Relaxed structures: Ag5In

In Ag5In, every In atom was replaced by Mg, Pd or Sn. Each began in the structure of Ag5In, and the atoms and the lattice relaxed within its symmetry.

Ag5In (R32), relaxed in LDA (VASP):
{"group": "R32", "cell": {"a": 4.973, "c": 14.06}, "sites": [["Ag", "6c", 0, 0, 0.1669], ["Ag", "9d", 0, 0.3315, 0], ["In", "3b", 0, 0, 0.5]]}

Ag5In (R32), relaxed in r2SCAN-L (VASP):
{"group": "R32", "cell": {"a": 5.131, "c": 14.531}, "sites": [["Ag", "6c", 0, 0, 0.1664], ["Ag", "9d", 0, 0.3325, 0], ["In", "3b", 0, 0, 0.5]]}

Ag5In (R32), relaxed in r2SCAN+D3(BJ) (our DFT code):
{"group": "R32", "cell": {"a": 5.048, "c": 14.296}, "sites": [["Ag", "6c", 0, 0, 0.1663], ["Ag", "9d", 0, 0.3328, 0], ["In", "3b", 0, 0, 0.5]]}

Ag5In (R32), relaxed in HSE03 (our DFT code):
{"group": "R32", "cell": {"a": 5.135, "c": 14.463}, "sites": [["Ag", "6c", 0, 0, 0.166], ["Ag", "9d", 0, 0.3334, 0], ["In", "3b", 0, 0, 0.5]]}

Ag5Mg (R32), relaxed in r2SCAN (our DFT code):
{"group": "R32", "cell": {"a": 5.038, "c": 14.266}, "sites": [["Ag", "6c", 0, 0, 0.1676], ["Ag", "9d", 0, 0.3316, 0], ["Mg", "3b", 0, 0, 0.5]]}

Ag5Mg (R32), relaxed in PBEsol (our DFT code):
{"group": "R32", "cell": {"a": 4.987, "c": 14.104}, "sites": [["Ag", "6c", 0, 0, 0.1677], ["Ag", "9d", 0, 0.3313, 0], ["Mg", "3b", 0, 0, 0.5]]}

Ag5Mg (R32), relaxed in LDA (VASP):
{"group": "R32", "cell": {"a": 4.924, "c": 13.926}, "sites": [["Ag", "6c", 0, 0, 0.1676], ["Ag", "9d", 0, 0.3314, 0], ["Mg", "3b", 0, 0, 0.5]]}

Ag5Mg (R32), relaxed in r2SCAN+D3(BJ) (our DFT code):
{"group": "R32", "cell": {"a": 4.996, "c": 14.137}, "sites": [["Ag", "6c", 0, 0, 0.1675], ["Ag", "9d", 0, 0.332, 0], ["Mg", "3b", 0, 0, 0.5]]}

Ag5Mg (R32), relaxed in HSE03 (our DFT code):
{"group": "R32", "cell": {"a": 5.071, "c": 14.462}, "sites": [["Ag", "6c", 0, 0, 0.1678], ["Ag", "9d", 0, 0.3316, 0], ["Mg", "3b", 0, 0, 0.5]]}

Ag5Mg (R32), relaxed in HSE06 (our DFT code):
{"group": "R32", "cell": {"a": 5.068, "c": 14.452}, "sites": [["Ag", "6c", 0, 0, 0.1678], ["Ag", "9d", 0, 0.3316, 0], ["Mg", "3b", 0, 0, 0.5]]}

Ag5Pd (R32), relaxed in r2SCAN (our DFT code):
{"group": "R32", "cell": {"a": 4.974, "c": 14.138}, "sites": [["Ag", "6c", 0, 0, 0.1661], ["Ag", "9d", 0, 0.3363, 0], ["Pd", "3b", 0, 0, 0.5]]}

Ag5Pd (R32), relaxed in PBEsol (our DFT code):
{"group": "R32", "cell": {"a": 4.915, "c": 13.987}, "sites": [["Ag", "6c", 0, 0, 0.1663], ["Ag", "9d", 0, 0.3358, 0], ["Pd", "3b", 0, 0, 0.5]]}

Ag5Pd (R32), relaxed in LDA (VASP):
{"group": "R32", "cell": {"a": 4.859, "c": 13.829}, "sites": [["Ag", "6c", 0, 0, 0.1663], ["Ag", "9d", 0, 0.3356, 0], ["Pd", "3b", 0, 0, 0.5]]}

Ag5Pd (R32), relaxed in r2SCAN+D3(BJ) (our DFT code):
{"group": "R32", "cell": {"a": 4.935, "c": 14.026}, "sites": [["Ag", "6c", 0, 0, 0.1662], ["Ag", "9d", 0, 0.3359, 0], ["Pd", "3b", 0, 0, 0.5]]}

Ag5Pd (R32), relaxed in HSE03 (our DFT code):
{"group": "R32", "cell": {"a": 5.029, "c": 14.174}, "sites": [["Ag", "6c", 0, 0, 0.166], ["Ag", "9d", 0, 0.3366, 0], ["Pd", "3b", 0, 0, 0.5]]}

Ag5Pd (R32), relaxed in HSE06 (our DFT code):
{"group": "R32", "cell": {"a": 5.026, "c": 14.161}, "sites": [["Ag", "6c", 0, 0, 0.166], ["Ag", "9d", 0, 0.3365, 0], ["Pd", "3b", 0, 0, 0.5]]}

Ag5Sn (R32), relaxed in LDA (VASP):
{"group": "R32", "cell": {"a": 4.99, "c": 14.171}, "sites": [["Ag", "6c", 0, 0, 0.1673], ["Ag", "9d", 0, 0.3303, 0], ["Sn", "3b", 0, 0, 0.5]]}

Ag5Sn (R32), relaxed in r2SCAN+D3(BJ) (our DFT code):
{"group": "R32", "cell": {"a": 5.07, "c": 14.38}, "sites": [["Ag", "6c", 0, 0, 0.1663], ["Ag", "9d", 0, 0.3314, 0], ["Sn", "3b", 0, 0, 0.5]]}

Ag5Sn (R32), relaxed in HSE03 (our DFT code):
{"group": "R32", "cell": {"a": 5.163, "c": 14.543}, "sites": [["Ag", "6c", 0, 0, 0.1658], ["Ag", "9d", 0, 0.3317, 0], ["Sn", "3b", 0, 0, 0.5]]}

Ag5Pd (R32), held on the lattice of Ag5In, relaxed in r2SCAN (our DFT code):
{"group": "R32", "cell": {"a": 5.089, "c": 14.41}, "sites": [["Ag", "6c", 0, 0, 0.1659], ["Ag", "9d", 0, 0.3376, 0], ["Pd", "3b", 0, 0, 0.5]]}

Ag5Pd (R32), held on the lattice of Ag5In, relaxed in PBEsol (our DFT code):
{"group": "R32", "cell": {"a": 5.031, "c": 14.233}, "sites": [["Ag", "6c", 0, 0, 0.1661], ["Ag", "9d", 0, 0.3369, 0], ["Pd", "3b", 0, 0, 0.5]]}

Ag5Pd (R32), held on the lattice of Ag5In, relaxed in LDA (VASP):
{"group": "R32", "cell": {"a": 4.973, "c": 14.06}, "sites": [["Ag", "6c", 0, 0, 0.1662], ["Ag", "9d", 0, 0.3366, 0], ["Pd", "3b", 0, 0, 0.5]]}

Ag5Pd (R32), held on the lattice of Ag5In, relaxed in r2SCAN+D3(BJ) (our DFT code):
{"group": "R32", "cell": {"a": 5.048, "c": 14.296}, "sites": [["Ag", "6c", 0, 0, 0.166], ["Ag", "9d", 0, 0.337, 0], ["Pd", "3b", 0, 0, 0.5]]}

Ag5Pd (R32), held on the lattice of Ag5In, relaxed in HSE03 (our DFT code):
{"group": "R32", "cell": {"a": 5.135, "c": 14.462}, "sites": [["Ag", "6c", 0, 0, 0.1658], ["Ag", "9d", 0, 0.3377, 0], ["Pd", "3b", 0, 0, 0.5]]}

Ag5Pd (R32), held on the lattice of Ag5In, relaxed in HSE06 (our DFT code):
{"group": "R32", "cell": {"a": 5.129, "c": 14.45}, "sites": [["Ag", "6c", 0, 0, 0.1658], ["Ag", "9d", 0, 0.3377, 0], ["Pd", "3b", 0, 0, 0.5]]}
